Relaxed structures from a DFT study of BrF3 adsorbed on α-cristobalite SiO2(101) with 4.9 single silanols per nm²

They can include metastable forms and reference structures, such as a clean host or a free molecule. Learned potentials proposed many of the starting structures, and made any amorphous part.

A slab (BrF3H16O64Si32), relaxed in r2SCAN+rVV10 with the first 40 atoms held:
116
Lattice="12.8567 0 0 -2.0524 12.6918 0 0 0 29" pbc="T T F"
H 7.08 2.814 5
H 3.353 5.987 5
H -0.375 9.16 5
H 8.755 12.333 5
H 1.73 0.184 5.474
H 10.859 3.357 5.474
H 7.132 6.53 5.474
H 3.405 9.703 5.474
O 5.86 1.102 6.332
O 2.133 4.275 6.332
O 11.262 7.448 6.332
O 7.535 10.621 6.332
Si 6.589 2.542 6.355
Si 2.862 5.715 6.355
Si -0.866 8.888 6.355
Si 8.264 12.061 6.355
Si 2.254 0.294 6.843
O 9.267 0.518 6.773
Si 11.383 3.467 6.843
O 5.539 3.691 6.773
Si 7.656 6.64 6.843
O 1.812 6.864 6.773
Si 3.929 9.813 6.843
O 10.941 10.037 6.773
O 0 2.816 6.898
O 9.129 5.989 6.898
O 5.402 9.162 6.898
O 1.675 12.335 6.898
Si 5.232 0.017 7.345
O 2.383 1.84 7.29
Si 1.505 3.19 7.345
O 11.512 5.013 7.29
Si 10.634 6.363 7.345
O 7.785 8.186 7.29
Si 6.907 9.536 7.345
O 4.058 11.358 7.29
O 7.806 2.577 7.414
O 4.078 5.75 7.414
O 0.351 8.923 7.414
O 9.48 12.096 7.414
Si 9.109 1.72 7.85
Si 1.65 8.067 7.85
O 10.407 2.679 7.862
Si 5.378 4.89 7.851
O 6.677 5.851 7.865
O 2.956 9.017 7.866
Si 10.775 11.236 7.852
O -0.774 12.187 7.865
O 5.267 0.629 8.838
O 1.53 3.831 8.825
O 10.668 7.014 8.819
O 6.904 10.182 8.824
O 8.941 1.144 9.345
O 5.193 4.302 9.345
O 10.537 10.658 9.34
O 1.454 7.501 9.353
O 9.205 5.347 10.212
Si 4.611 0.387 10.291
O 0.127 2.137 10.252
Si 0.885 3.567 10.277
Si 9.997 6.758 10.257
O 5.493 8.538 10.291
Si 6.269 9.97 10.288
O 1.74 11.68 10.263
O 3.603 1.611 10.608
O -0.142 4.764 10.627
O 8.976 7.959 10.598
O 5.255 11.161 10.657
Si 9.432 1.372 10.873
Si 5.685 4.497 10.875
Si 1.923 7.697 10.887
Si 11.061 10.833 10.862
O -0.326 10.187 11
O 10.898 0.746 11.12
O 7.164 3.907 11.111
O 3.404 7.083 11.115
O 9.567 2.943 11.227
O 5.795 6.077 11.227
Si 4.953 7.435 11.33
O 2.047 9.251 11.311
O -1.65 12.391 11.258
O 5.752 0.392 11.434
Si 12.448 1.092 11.381
O 2.057 3.603 11.392
Si 8.708 4.3 11.353
O 11.158 6.762 11.384
O 7.455 9.972 11.38
Si 1.185 10.625 11.363
Si 8.748 9.079 11.748
O 8.364 0.635 11.82
Si 3.37 2.73 11.757
O 4.645 3.727 11.839
Si -0.384 5.899 11.758
O 0.893 6.896 11.842
O 10.041 10.045 11.845
Si 5.069 12.296 11.818
O -0.182 1.758 12.848
O 8.918 4.993 12.813
O 1.309 11.328 12.819
O 5.123 8.054 12.861
O 8.344 8.347 13.147
H 0.72 1.712 13.194
O 3.017 2.011 13.172
H 9.81 4.926 13.182
O -0.746 5.215 13.188
H 6.022 8.207 13.2
H 8.721 7.477 13.32
O 5.021 11.673 13.296
H 3.425 1.156 13.351
H -0.289 4.405 13.434
H 1.795 10.834 13.5
H 4.314 11.082 13.592
F 3.094 9.964 14.332
F 3.371 6.215 14.431
Br 3.289 8.023 14.353
F 1.887 7.992 15.411

A slab (BrF3H16O64Si32), relaxed in r2SCAN+rVV10 with the first 40 atoms held:
116
Lattice="12.8567 0 0 -2.0524 12.6918 0 0 0 29" pbc="T T F"
H 7.08 2.814 5
H 3.353 5.987 5
H -0.375 9.16 5
H 8.755 12.333 5
H 1.73 0.184 5.474
H 10.859 3.357 5.474
H 7.132 6.53 5.474
H 3.405 9.703 5.474
O 5.86 1.102 6.332
O 2.133 4.275 6.332
O 11.262 7.448 6.332
O 7.535 10.621 6.332
Si 6.589 2.542 6.355
Si 2.862 5.715 6.355
Si -0.866 8.888 6.355
Si 8.264 12.061 6.355
Si 2.254 0.294 6.843
O 9.267 0.518 6.773
Si 11.383 3.467 6.843
O 5.539 3.691 6.773
Si 7.656 6.64 6.843
O 1.812 6.864 6.773
Si 3.929 9.813 6.843
O 10.941 10.037 6.773
O 0 2.816 6.898
O 9.129 5.989 6.898
O 5.402 9.162 6.898
O 1.675 12.335 6.898
Si 5.232 0.017 7.345
O 2.383 1.84 7.29
Si 1.505 3.19 7.345
O 11.512 5.013 7.29
Si 10.634 6.363 7.345
O 7.785 8.186 7.29
Si 6.907 9.536 7.345
O 4.058 11.358 7.29
O 7.806 2.577 7.414
O 4.078 5.75 7.414
O 0.351 8.923 7.414
O 9.48 12.096 7.414
Si 9.105 1.721 7.85
Si 1.654 8.066 7.849
O 10.41 2.671 7.867
Si 5.373 4.89 7.852
O 6.68 5.841 7.865
O 2.953 9.025 7.861
Si 10.78 11.236 7.851
O -0.778 12.196 7.865
O 5.266 0.667 8.819
O 1.503 3.837 8.824
O 10.668 6.976 8.838
O 6.931 10.176 8.825
O 5.135 4.31 9.339
O 1.486 7.489 9.345
O 10.595 10.648 9.345
O 8.91 1.154 9.353
O 1.751 11.693 10.214
Si 4.595 0.412 10.258
O 0.094 2.192 10.289
Si 0.868 3.625 10.287
O 9.194 5.335 10.264
Si 10.013 6.734 10.291
O 5.529 8.484 10.255
Si 6.288 9.914 10.279
O 3.575 1.613 10.599
O 9.007 7.959 10.61
O 5.261 11.112 10.63
O -0.148 4.815 10.657
Si 9.38 1.352 10.886
Si 5.66 4.486 10.861
Si 1.979 7.716 10.872
Si 11.089 10.843 10.875
O 7.13 3.84 10.999
O 10.861 0.738 11.114
O 3.444 7.089 11.118
O -0.29 10.251 11.11
O 2.114 9.287 11.226
O -1.657 12.422 11.226
Si 12.41 1.089 11.328
O 9.505 2.907 11.309
O 5.807 6.045 11.255
O 5.756 0.416 11.385
O 2.055 3.627 11.379
Si 8.641 4.279 11.363
O 11.155 6.738 11.434
Si 4.994 7.436 11.381
O 7.46 9.951 11.393
Si 1.255 10.644 11.353
Si 3.347 2.735 11.748
O 8.35 0.552 11.841
O 4.641 3.7 11.845
Si -0.332 5.95 11.818
O 0.911 6.98 11.82
Si 8.773 9.078 11.758
O 10.048 10.074 11.839
Si 5.021 12.248 11.759
O 8.763 4.98 12.82
O 1.464 11.333 12.815
O -0.275 1.71 12.859
O 5.219 8.096 12.851
O 2.941 2.006 13.149
H 0.624 1.861 13.197
H 6.12 8.052 13.197
O 8.42 8.36 13.174
H 2.354 11.263 13.185
O 4.661 11.569 13.192
H 3.326 1.141 13.329
O -0.38 5.327 13.296
H 8.832 7.508 13.356
H 9.251 4.486 13.499
H 5.136 10.773 13.451
H 11.772 4.734 13.59
F 10.552 3.617 14.33
Br 10.748 1.676 14.352
F 8.779 12.56 14.432
F 9.347 1.644 15.41

A slab (BrF3H16O64Si32), relaxed in r2SCAN+rVV10 with the first 40 atoms held:
116
Lattice="12.8567 0 0 -2.0524 12.6918 0 0 0 29" pbc="T T F"
H 7.08 2.814 5
H 3.353 5.987 5
H -0.375 9.16 5
H 8.755 12.333 5
H 1.73 0.184 5.474
H 10.859 3.357 5.474
H 7.132 6.53 5.474
H 3.405 9.703 5.474
O 5.86 1.102 6.332
O 2.133 4.275 6.332
O 11.262 7.448 6.332
O 7.535 10.621 6.332
Si 6.589 2.542 6.355
Si 2.862 5.715 6.355
Si -0.866 8.888 6.355
Si 8.264 12.061 6.355
Si 2.254 0.294 6.843
O 9.267 0.518 6.773
Si 11.383 3.467 6.843
O 5.539 3.691 6.773
Si 7.656 6.64 6.843
O 1.812 6.864 6.773
Si 3.929 9.813 6.843
O 10.941 10.037 6.773
O 0 2.816 6.898
O 9.129 5.989 6.898
O 5.402 9.162 6.898
O 1.675 12.335 6.898
Si 5.232 0.017 7.345
O 2.383 1.84 7.29
Si 1.505 3.19 7.345
O 11.512 5.013 7.29
Si 10.634 6.363 7.345
O 7.785 8.186 7.29
Si 6.907 9.536 7.345
O 4.058 11.358 7.29
O 7.806 2.577 7.414
O 4.078 5.75 7.414
O 0.351 8.923 7.414
O 9.48 12.096 7.414
Si 1.644 8.062 7.85
Si 9.106 1.721 7.857
O 10.409 2.675 7.863
Si 5.376 4.892 7.855
O 6.68 5.848 7.863
O 2.954 9.012 7.866
Si 10.783 11.239 7.85
O -0.774 12.195 7.864
O 5.258 0.665 8.818
O 1.534 3.838 8.82
O 10.681 7.015 8.815
O 6.9 10.131 8.852
O 1.384 7.481 9.33
O 8.93 1.173 9.369
O 5.188 4.318 9.353
O 10.61 10.667 9.353
O 0.106 2.148 10.222
O 9.221 5.323 10.189
Si 10.014 6.731 10.245
O 1.831 11.642 10.242
Si 4.613 0.397 10.268
Si 0.875 3.573 10.261
Si 6.279 9.924 10.329
O 5.484 8.523 10.404
O 3.56 1.573 10.612
O -0.161 4.761 10.608
O 8.981 7.932 10.58
O 5.31 11.158 10.693
Si 1.926 7.64 10.847
Si 9.418 1.384 10.902
Si 5.663 4.516 10.891
O 3.384 6.967 10.945
Si -1.729 10.877 10.876
O 10.889 0.766 11.135
O 7.149 3.922 11.11
O -0.26 10.269 11.108
O 2.09 9.198 11.243
O 9.535 2.949 11.298
O 5.766 6.072 11.299
O -1.647 12.435 11.274
O 5.783 0.461 11.377
Si 12.44 1.128 11.375
O 2.038 3.591 11.384
Si 8.686 4.319 11.353
O 11.157 6.757 11.383
Si 4.863 7.413 11.421
O 7.492 9.928 11.416
Si 1.299 10.598 11.371
Si 3.348 2.714 11.747
Si 8.828 9.078 11.697
O 4.634 3.69 11.828
Si -0.384 5.887 11.754
O 0.892 6.873 11.832
O 10.085 10.068 11.823
Si 5.045 12.315 11.805
O 8.378 0.611 11.865
O -0.186 1.822 12.831
O 8.889 5.092 12.784
O 1.522 11.265 12.837
O 4.771 7.935 12.934
H 0.718 1.78 13.173
O 2.976 2.016 13.171
H 9.777 5.027 13.163
O -0.76 5.176 13.168
H 8.606 7.328 13.15
O 8.661 8.298 13.153
H 2.419 11.217 13.197
O 4.656 11.695 13.245
H 3.411 1.187 13.394
H -0.382 4.309 13.351
H 5.374 8.556 13.365
H 5.273 11.101 13.705
F 6.222 9.767 14.294
Br 7.983 9.426 15.088
F 9.577 9.15 15.887
F 7.426 10.315 16.5

A slab (BrF3H16O64Si32), relaxed in r2SCAN+rVV10 with the first 40 atoms held:
116
Lattice="12.8567 0 0 -2.0524 12.6918 0 0 0 29" pbc="T T F"
H 7.08 2.814 5
H 3.353 5.987 5
H -0.375 9.16 5
H 8.755 12.333 5
H 1.73 0.184 5.474
H 10.859 3.357 5.474
H 7.132 6.53 5.474
H 3.405 9.703 5.474
O 5.86 1.102 6.332
O 2.133 4.275 6.332
O 11.262 7.448 6.332
O 7.535 10.621 6.332
Si 6.589 2.542 6.355
Si 2.862 5.715 6.355
Si -0.866 8.888 6.355
Si 8.264 12.061 6.355
Si 2.254 0.294 6.843
O 9.267 0.518 6.773
Si 11.383 3.467 6.843
O 5.539 3.691 6.773
Si 7.656 6.64 6.843
O 1.812 6.864 6.773
Si 3.929 9.813 6.843
O 10.941 10.037 6.773
O 0 2.816 6.898
O 9.129 5.989 6.898
O 5.402 9.162 6.898
O 1.675 12.335 6.898
Si 5.232 0.017 7.345
O 2.383 1.84 7.29
Si 1.505 3.19 7.345
O 11.512 5.013 7.29
Si 10.634 6.363 7.345
O 7.785 8.186 7.29
Si 6.907 9.536 7.345
O 4.058 11.358 7.29
O 7.806 2.577 7.414
O 4.078 5.75 7.414
O 0.351 8.923 7.414
O 9.48 12.096 7.414
Si 1.645 8.063 7.848
Si 9.106 1.721 7.856
O 10.409 2.675 7.862
Si 5.376 4.891 7.851
O 6.679 5.848 7.865
O 2.954 9.013 7.866
Si 10.783 11.239 7.852
O -0.774 12.196 7.863
O 5.257 0.658 8.823
O 1.54 3.838 8.819
O 10.673 7.012 8.819
O 6.905 10.137 8.848
O 5.176 4.313 9.346
O 1.396 7.476 9.33
O 8.928 1.173 9.366
O 10.614 10.67 9.356
O 0.105 2.145 10.213
O 9.208 5.331 10.197
O 1.81 11.641 10.244
Si 4.608 0.388 10.271
Si 0.875 3.569 10.257
Si 10.008 6.737 10.255
Si 6.272 9.93 10.321
O 5.458 8.53 10.351
O 3.562 1.573 10.612
O -0.16 4.759 10.599
O 8.986 7.94 10.602
O 5.301 11.165 10.673
Si 9.414 1.385 10.899
Si 5.659 4.503 10.879
Si 1.914 7.644 10.852
Si -1.744 10.88 10.885
O 3.377 6.976 10.992
O 10.886 0.768 11.128
O 7.143 3.91 11.091
O -0.275 10.269 11.132
O 2.077 9.199 11.25
O 9.534 2.951 11.292
O 5.758 6.064 11.287
O -1.649 12.44 11.279
O 5.768 0.438 11.389
Si 12.434 1.131 11.37
O 2.035 3.588 11.383
Si 8.677 4.316 11.352
O 11.156 6.743 11.389
Si 4.883 7.419 11.374
O 7.468 9.914 11.417
Si 1.284 10.601 11.379
Si 3.345 2.71 11.746
Si 8.809 9.082 11.727
O 4.628 3.694 11.828
Si -0.386 5.872 11.755
O 0.886 6.871 11.834
O 10.062 10.085 11.827
Si 5.047 12.307 11.806
O 8.368 0.618 11.857
O -0.195 1.845 12.819
O 8.846 5.077 12.788
O 1.527 11.261 12.846
O 4.995 8.085 12.852
H 0.701 1.782 13.178
O 2.98 2.019 13.174
H 9.708 4.994 13.217
O -0.723 5.147 13.169
H 8.602 7.35 13.173
O 8.652 8.319 13.184
H 2.431 11.223 13.189
O 4.687 11.671 13.244
H -0.415 4.241 13.289
H 3.424 1.197 13.405
H 4.713 7.564 13.607
H 5.406 11.262 13.76
F 6.877 10.733 14.497
Br 7.344 8.99 15.098
F 7.738 7.319 15.74
F 6.424 9.313 16.564
